Relaxed structures: R-3m As(0001) on F-43m AlP(110)

10 cells of As(0001) on 6 of AlP(110), with [10-10] along [1-1-2]; the film is strained by +2.6% and +0.5% in the plane and −3.4% along its normal. The learned potential PET-MAD placed the film on the substrate, for up to three pairs of terminations. DFT then relaxed up to 6 Å on each side of the interface, with the rest of the substrate held and the rest of the film rigid, and the same atoms of each slab alone.

The interface (Al60As80P60), relaxed in r2SCAN+rVV10:
200
Lattice="3.8633 5.4636 0 -15.4534 10.9272 0 0 0 44.8" pbc="T T F"
P -0.005 1.223 6.546
P -7.732 6.686 6.546
P -3.868 6.686 6.546
P -0.005 6.686 6.546
P -11.595 12.15 6.546
P -7.732 12.15 6.546
Al -1.936 2.326 7.153
Al -9.663 7.79 7.153
Al -5.799 7.79 7.153
Al -1.936 7.79 7.153
Al -13.526 13.253 7.153
Al -9.663 13.253 7.153
Al -0.001 0.003 8.568
Al -7.728 5.466 8.568
Al -3.864 5.466 8.568
Al -0.001 5.466 8.568
Al -11.591 10.93 8.568
Al -7.728 10.93 8.568
P -5.797 4.099 8.663
P -1.934 4.099 8.663
P 1.93 4.099 8.663
P -13.524 9.562 8.663
P -9.66 9.562 8.663
P -5.797 9.562 8.663
P 0 1.342 10.561
Al -1.93 2.717 10.6
P -7.727 6.806 10.561
P -3.863 6.806 10.561
P 0 6.806 10.561
Al -9.657 8.181 10.6
Al -5.794 8.181 10.6
Al -1.93 8.181 10.6
P -11.59 12.269 10.561
P -7.727 12.269 10.561
Al -13.52 13.644 10.6
Al -9.657 13.644 10.6
Al 0 0 12.508
P -5.795 4.098 12.508
P -1.932 4.098 12.508
P 1.932 4.098 12.508
Al -7.727 5.464 12.508
Al -3.863 5.464 12.508
Al 0 5.464 12.508
P -13.522 9.561 12.508
P -9.658 9.561 12.508
P -5.795 9.561 12.508
Al -11.59 10.927 12.508
Al -7.727 10.927 12.508
P 0 1.366 14.44
Al -1.932 2.732 14.44
Al 1.932 2.732 14.44
P -7.727 6.83 14.44
P -3.863 6.83 14.44
P 0 6.83 14.44
Al -9.658 8.195 14.44
Al -5.795 8.195 14.44
Al -1.932 8.195 14.44
P -11.59 12.293 14.44
P -7.727 12.293 14.44
Al -9.658 13.659 14.44
Al 0 0 16.371
P -5.795 4.098 16.371
P -1.932 4.098 16.371
P 1.932 4.098 16.371
Al -7.727 5.464 16.371
Al -3.863 5.464 16.371
Al 0 5.464 16.371
P -13.522 9.561 16.371
P -9.658 9.561 16.371
P -5.795 9.561 16.371
Al -11.59 10.927 16.371
Al -7.727 10.927 16.371
P 0 1.366 18.303
Al -1.932 2.732 18.303
Al 1.932 2.732 18.303
P -7.727 6.83 18.303
P -3.863 6.83 18.303
P 0 6.83 18.303
Al -9.658 8.195 18.303
Al -5.795 8.195 18.303
Al -1.932 8.195 18.303
P -11.59 12.293 18.303
P -7.727 12.293 18.303
Al -9.658 13.659 18.303
P -5.796 4.115 20.218
P -1.947 4.101 20.228
P 1.938 4.093 20.221
Al 0.003 5.446 20.23
Al -3.869 5.48 20.225
Al 3.86 5.464 20.223
P -9.653 9.561 20.233
Al -11.62 10.903 20.24
Al -7.719 10.921 20.226
P -9.686 15.003 20.214
Al -7.71 5.502 20.285
P -5.774 9.57 20.289
P 0.021 1.405 22.128
Al -1.881 8.209 22.14
P -7.755 12.346 22.104
Al -9.754 13.634 22.141
Al -1.928 2.714 22.153
P 0.007 6.81 22.166
P -3.85 6.892 22.166
Al -9.673 8.203 22.167
P -11.645 12.217 22.21
Al -13.495 13.685 22.176
P -7.698 6.879 22.285
Al -5.781 8.258 22.284
Al -3.789 5.141 23.686
Al 0.006 5.211 23.9
Al -11.628 16.282 23.906
P -9.729 9.659 24.028
Al -11.859 10.702 24.041
P -1.895 3.927 24.146
P 1.955 4.026 24.133
Al -7.496 5.364 24.101
P -1.827 9.394 24.13
Al -7.773 11.067 24.051
P -9.844 14.805 24.122
P -5.768 9.758 24.227
As -9.286 8.289 25.908
As -8.786 12.065 26.06
As -0.274 1.259 26.352
As -3.079 7.181 26.544
As -12.205 13.777 26.524
As -3.51 3.449 26.569
As 0 5.211 26.567
As -12.444 10.397 26.64
As -6.691 5.662 26.739
As -5.92 9.56 26.716
As -11.322 8.238 27.33
As -8.252 10.026 27.404
As 0.991 3.119 27.626
As 1.398 6.934 27.747
As -10.962 15.716 27.673
As -5.229 7.368 27.839
As -2.197 5.235 27.867
As -1.865 8.986 27.878
As -4.873 11.477 28.011
As -11.454 11.999 28.179
As -13.434 12.023 29.939
As -3.97 9.324 30.043
As -1.232 3.265 30.126
As 2.253 4.955 30.105
As -4.33 5.483 30.096
As -0.866 7.12 30.09
As -7.461 7.607 30.079
As -10.511 9.847 30.095
As -7.038 11.479 30.115
As -10.117 13.68 30.122
As -0.351 1.27 31.348
As -3.442 3.456 31.348
As 0.035 5.095 31.348
As -6.532 5.641 31.348
As -3.055 7.28 31.348
As -9.623 7.827 31.348
As -6.146 9.466 31.348
As -12.714 10.012 31.348
As -9.237 11.651 31.348
As -12.327 13.836 31.348
As 0.941 3.095 33.542
As -2.15 5.281 33.542
As 1.327 6.92 33.542
As -5.24 7.466 33.542
As -1.764 9.105 33.542
As -8.331 9.652 33.542
As -4.854 11.291 33.542
As -11.422 11.837 33.542
As -7.945 13.476 33.542
As -11.036 15.662 33.542
As -1.254 3.269 34.796
As 2.223 4.908 34.796
As -4.345 5.454 34.796
As -0.868 7.093 34.796
As -7.436 7.64 34.796
As -3.959 9.279 34.796
As -10.526 9.825 34.796
As -7.049 11.464 34.796
As -13.617 12.011 34.796
As -10.14 13.65 34.796
As -0.364 1.252 37.001
As -3.455 3.437 37.001
As 0.022 5.076 37.001
As -6.545 5.622 37.001
As -3.068 7.261 37.001
As -9.636 7.808 37.001
As -6.159 9.447 37.001
As -12.727 9.993 37.001
As -9.25 11.632 37.001
As -12.341 13.818 37.001
As 0.921 3.066 38.271
As -2.169 5.252 38.271
As 1.308 6.891 38.271
As -5.26 7.437 38.271
As -1.783 9.076 38.271
As -8.351 9.623 38.271
As -4.873 11.261 38.271
As -11.441 11.808 38.271
As -7.964 13.447 38.271
As -11.055 15.632 38.271

The strained slab of R-3m As(0001) alone (As80), relaxed in r2SCAN+rVV10:
80
Lattice="3.8633 5.4636 0 -15.4534 10.9272 0 0 0 25.6" pbc="T T F"
As -0.319 1.334 6.965
As -3.411 3.519 6.964
As 0.066 5.158 6.967
As -6.502 5.704 6.967
As -3.027 7.346 6.966
As -9.594 7.891 6.966
As -6.115 9.53 6.966
As -12.685 10.074 6.965
As -9.208 11.714 6.966
As -12.297 13.899 6.967
As 0.965 3.15 8.239
As -2.125 5.337 8.238
As 1.352 6.974 8.236
As -5.218 7.522 8.238
As -1.738 9.159 8.238
As -8.306 9.707 8.238
As -4.83 11.345 8.238
As -11.399 11.89 8.239
As -7.922 13.53 8.238
As -11.012 15.717 8.238
As -1.246 3.306 10.454
As 2.232 4.945 10.455
As -4.337 5.492 10.455
As -0.859 7.13 10.455
As -7.428 7.677 10.455
As -3.949 9.316 10.456
As -10.518 9.862 10.455
As -7.04 11.501 10.456
As -13.609 12.048 10.455
As -10.132 13.687 10.455
As -0.35 1.295 11.713
As -3.44 3.481 11.713
As 0.037 5.12 11.713
As -6.531 5.666 11.713
As -3.054 7.305 11.713
As -9.622 7.852 11.713
As -6.145 9.491 11.713
As -12.713 10.037 11.713
As -9.235 11.676 11.713
As -12.326 13.861 11.713
As 0.942 3.12 13.907
As -2.149 5.306 13.907
As 1.328 6.945 13.907
As -5.239 7.491 13.907
As -1.762 9.13 13.907
As -8.33 9.677 13.907
As -4.853 11.316 13.907
As -11.421 11.862 13.907
As -7.944 13.501 13.907
As -11.034 15.687 13.907
As -1.253 3.294 15.161
As 2.224 4.933 15.161
As -4.344 5.479 15.161
As -0.867 7.119 15.161
As -7.434 7.665 15.161
As -3.957 9.304 15.161
As -10.525 9.85 15.161
As -7.048 11.489 15.161
As -13.616 12.036 15.161
As -10.139 13.675 15.161
As -0.363 1.276 17.366
As -3.454 3.462 17.366
As 0.023 5.101 17.366
As -6.544 5.647 17.366
As -3.067 7.287 17.366
As -9.635 7.833 17.366
As -6.158 9.472 17.366
As -12.726 10.018 17.366
As -9.249 11.657 17.366
As -12.339 13.843 17.366
As 0.923 3.091 18.636
As -2.168 5.277 18.636
As 1.309 6.916 18.636
As -5.259 7.462 18.636
As -1.782 9.101 18.636
As -8.349 9.648 18.636
As -4.872 11.286 18.636
As -11.44 11.833 18.636
As -7.963 13.472 18.636
As -11.054 15.657 18.636
